Relaxed structures: Fm-3m SrF2(110) on I-42d AgInS2(110)

2 cells of SrF2(110) on 1 of AgInS2(110), with [1-12] along [1-11]; the film is strained by +1.8% and −2.8% in the plane and +0.4% along its normal. The learned potential PET-MAD placed the film on the substrate, for up to three pairs of terminations. DFT then relaxed up to 6 Å on each side of the interface, with the rest of the substrate held and the rest of the film rigid, and the same atoms of each slab alone.

The interface (11 Ag, 36 F, 11 In, 22 S and 18 Sr atoms), relaxed in r2SCAN+rVV10:
98
Lattice="6.9847 0 0 -2.0399 6.6801 0 0 0 53.76" pbc="T T F"
S 2.33 0.765 6.96
S 4.901 4.124 7.474
Ag 2.694 2.942 8.01
In -1.606 6.461 7.971
Ag 3.2 0.148 9.236
S 5.764 0.765 9.486
In 5.97 3.222 9.492
S 1.252 4.226 9.601
S 4.822 4.103 11.522
S 2.403 0.873 11.583
In 2.472 3.355 11.571
Ag -2.015 6.637 11.589
In 3.492 0 13.646
Ag -1.02 3.34 13.646
S 1.37 4.209 13.604
S 5.831 0.801 13.689
In 0 0 15.724
S 2.339 0.801 15.682
Ag 2.472 3.34 15.724
S 4.862 4.209 15.767
Ag 3.492 0 17.802
S 5.882 0.869 17.759
In -1.02 3.34 17.802
S 1.319 4.141 17.845
S 4.811 4.141 19.837
Ag 0 0 19.88
S 2.39 0.869 19.922
In 2.472 3.34 19.88
S 1.37 4.209 21.915
In 3.492 0 21.958
S 5.831 0.801 22
Ag -1.02 3.34 21.958
In -0.004 0.033 24.04
S 2.33 0.839 23.988
Ag 2.515 3.408 24.057
S 4.93 4.249 24.09
S 5.674 0.951 25.947
In -0.844 3.385 26.067
Ag 1.185 6.661 26.201
S 1.497 4.112 26.3
Ag -1.964 6.647 27.695
In 2.85 3.009 28.146
S 4.992 4.172 28.124
S 2.28 0.723 28.394
F 2.03 3.814 29.94
F 6.407 0.423 30.386
F 4.223 2.126 30.471
Sr -0.465 2.89 30.46
Sr 2.042 6.35 30.48
F -0.035 5.199 30.811
F 0.729 2.133 32.408
Sr 3.065 2.95 32.44
F 3.15 5.414 32.43
Sr -1.438 6.265 32.398
F 2.966 0.499 32.492
F 5.381 3.735 32.485
F 6.44 0.444 34.465
F 4.189 2.109 34.497
Sr -0.431 2.944 34.489
F 1.923 3.784 34.49
F -0.32 5.444 34.486
Sr 2.038 6.285 34.494
F 2.943 0.445 36.527
F 0.703 2.104 36.528
Sr 3.059 2.944 36.528
F 5.415 3.785 36.527
F 3.175 5.444 36.528
Sr -1.453 6.284 36.528
F 6.435 0.445 38.578
F 4.195 2.104 38.578
Sr -0.433 2.944 38.578
F 1.923 3.785 38.578
F -0.317 5.444 38.578
Sr 2.039 6.284 38.578
F 2.943 0.445 40.628
F 0.703 2.104 40.629
Sr 3.059 2.944 40.629
F 5.415 3.785 40.628
F 3.175 5.444 40.629
Sr -1.453 6.284 40.629
F 6.443 0.439 42.691
F 4.195 2.106 42.691
Sr -0.432 2.944 42.659
F 1.931 3.779 42.691
F -0.318 5.446 42.691
Sr 2.04 6.284 42.659
F 2.944 0.443 44.707
F 0.704 2.103 44.706
F 5.416 3.783 44.707
F 3.176 5.443 44.706
Sr 3.058 2.941 44.781
Sr -1.454 6.281 44.781
Sr -0.433 2.941 46.631
Sr 2.039 6.281 46.631
F 4.257 2.059 46.749
F -0.256 5.399 46.749
F 6.386 0.479 46.752
F 1.874 3.82 46.752

The slab of I-42d AgInS2(110) alone (11 Ag, 11 In and 22 S atoms), relaxed in r2SCAN+rVV10:
44
Lattice="6.9847 0 0 -2.0399 6.6801 0 0 0 35.84" pbc="T T F"
S 2.33 0.765 7.079
S 4.901 4.124 7.593
Ag 2.694 2.942 8.129
In -1.606 6.461 8.09
Ag 3.2 0.148 9.354
S 5.764 0.765 9.605
In 5.97 3.222 9.611
S 1.252 4.226 9.72
S 4.822 4.103 11.641
S 2.403 0.873 11.702
In 2.472 3.355 11.689
Ag -2.015 6.637 11.708
S 1.37 4.209 13.723
In 3.492 0 13.765
S 5.831 0.801 13.808
Ag -1.02 3.34 13.765
In 0 0 15.843
S 2.339 0.801 15.8
Ag 2.472 3.34 15.843
S 4.862 4.209 15.885
Ag 3.492 0 17.921
S 5.882 0.869 17.878
In -1.02 3.34 17.921
S 1.319 4.141 17.963
Ag 0 0 19.998
S 2.39 0.869 20.041
In 2.472 3.34 19.998
S 4.811 4.141 19.956
S 1.37 4.209 22.034
In 3.492 0 22.076
S 5.831 0.801 22.119
Ag -1.02 3.34 22.076
S 2.343 0.78 24.144
Ag 2.503 3.325 24.136
In 4.932 6.676 24.149
S 4.894 4.21 24.199
S 5.781 0.907 26.121
In -0.917 3.372 26.229
S 1.38 4.285 26.242
Ag 3.256 0.224 26.508
Ag -1.612 6.588 27.725
In 2.796 2.998 27.772
S 4.9 4.136 28.255
S 2.407 0.888 28.765

The strained slab of Fm-3m SrF2(110) alone (36 F and 18 Sr atoms), relaxed in r2SCAN+rVV10:
54
Lattice="6.9847 0 0 -2.0399 6.6801 0 0 0 30.24" pbc="T T F"
F 6.379 0.489 6.944
F 1.869 3.831 6.948
F 4.25 2.071 6.951
F -0.265 5.408 6.954
Sr -0.438 2.951 7.07
Sr 2.034 6.292 7.069
Sr 3.052 2.951 8.917
Sr -1.459 6.292 8.916
F 2.937 0.454 8.993
F 0.698 2.112 8.993
F 5.41 3.791 8.995
F 3.17 5.455 8.993
F 6.436 0.45 11.012
F 4.188 2.115 11.013
Sr -0.442 2.953 11.041
F 1.923 3.789 11.01
F -0.325 5.457 11.011
Sr 2.033 6.292 11.042
F 2.936 0.455 13.071
F 0.696 2.114 13.071
Sr 3.052 2.954 13.072
F 5.408 3.795 13.071
F 3.168 5.454 13.071
Sr -1.461 6.294 13.072
F 6.428 0.455 15.121
F 4.188 2.114 15.122
Sr -0.441 2.954 15.122
F 1.916 3.795 15.121
F -0.324 5.454 15.122
Sr 2.032 6.294 15.122
F 2.936 0.455 17.172
F 0.696 2.114 17.172
Sr 3.052 2.954 17.173
F 5.408 3.795 17.172
F 3.168 5.454 17.172
Sr -1.461 6.294 17.173
F 6.436 0.449 19.235
F 4.188 2.116 19.234
Sr -0.44 2.954 19.203
F 1.924 3.789 19.235
F -0.325 5.456 19.234
Sr 2.033 6.294 19.203
F 0.697 2.113 21.25
F 3.169 5.453 21.25
F 2.937 0.453 21.251
Sr 3.051 2.951 21.325
F 5.409 3.793 21.251
Sr -1.461 6.292 21.325
Sr -0.44 2.951 23.174
Sr 2.032 6.291 23.174
F 6.379 0.489 23.296
F 4.249 2.069 23.292
F 1.866 3.83 23.296
F -0.263 5.409 23.292
